Relaxed surfaces of EuAl4 (I4/mmm)

Miller indices refer to the conventional cell with roughly a = 4.4 Å, c = 11.2 Å. A slab's termination, or an adsorbate's site, needn't be the most stable one. Unless it was free, the lattice is the bulk crystal's, which may come from another functional.

A (112) slab with N added as an adsorbate (12 Al, 3 Eu and 1 N atoms, net moment 20.8 μB), relaxed in RPBE with the first 9 atoms held:
16
Lattice="6.2154 0 0 0 6.4386 0 0 0 22.1475" pbc="T T F"
Al 0 3.491 6.529
Al 1.725 1.567 7.101
Al 4.49 1.567 7.101
Eu 3.108 4.77 7.055
Al 0 5.981 7.452
Al 3.108 2.247 9.312
Al 1.416 0.219 9.824
Al 4.8 0.219 9.824
Eu 0 3.439 9.824
Al 3.108 4.666 10.413
Al 0 0.962 12.156
N 3.108 4.705 12.341
Al 1.346 5.136 12.557
Al 4.869 5.136 12.557
Eu 3.108 2.256 12.703
Al 0 3.146 13.564

A (112) slab with N added as an adsorbate (12 Al, 3 Eu and 1 N atoms, net moment 20.6 μB), relaxed in RPBE with the first 9 atoms held:
16
Lattice="6.2154 0 0 0 6.4386 0 0 0 22.1475" pbc="T T F"
Al 0 3.491 6.529
Al 1.725 1.567 7.101
Al 4.49 1.567 7.101
Eu 3.108 4.77 7.055
Al 0 5.981 7.452
Al 3.108 2.247 9.312
Al 1.416 0.219 9.824
Al 4.8 0.219 9.824
Eu 0 3.439 9.824
Al 3.128 4.667 10.365
Al 6.113 0.887 12.044
N 0.37 2.619 12.261
Al 1.79 5.659 12.537
Eu 2.738 2.392 12.608
Al 4.252 5.682 12.679
Al 6.13 4.076 13.22

A (112) slab (12 Al and 3 Eu atoms, net moment 21.1 μB), relaxed in RPBE with the first 9 atoms held:
15
Lattice="6.2154 0 0 0 6.4386 0 0 0 22.1475" pbc="T T F"
Al 0 3.491 6.529
Al 1.725 1.567 7.101
Al 4.49 1.567 7.101
Eu 3.108 4.77 7.055
Al 0 5.981 7.452
Al 3.108 2.247 9.312
Al 1.416 0.219 9.824
Al 4.8 0.219 9.824
Eu 0 3.439 9.824
Al 3.109 4.634 10.34
Al 6.213 0.899 12.192
Al 1.725 5.316 12.549
Eu 3.108 2.111 12.599
Al 4.483 5.318 12.555
Al 6.211 3.394 13.118
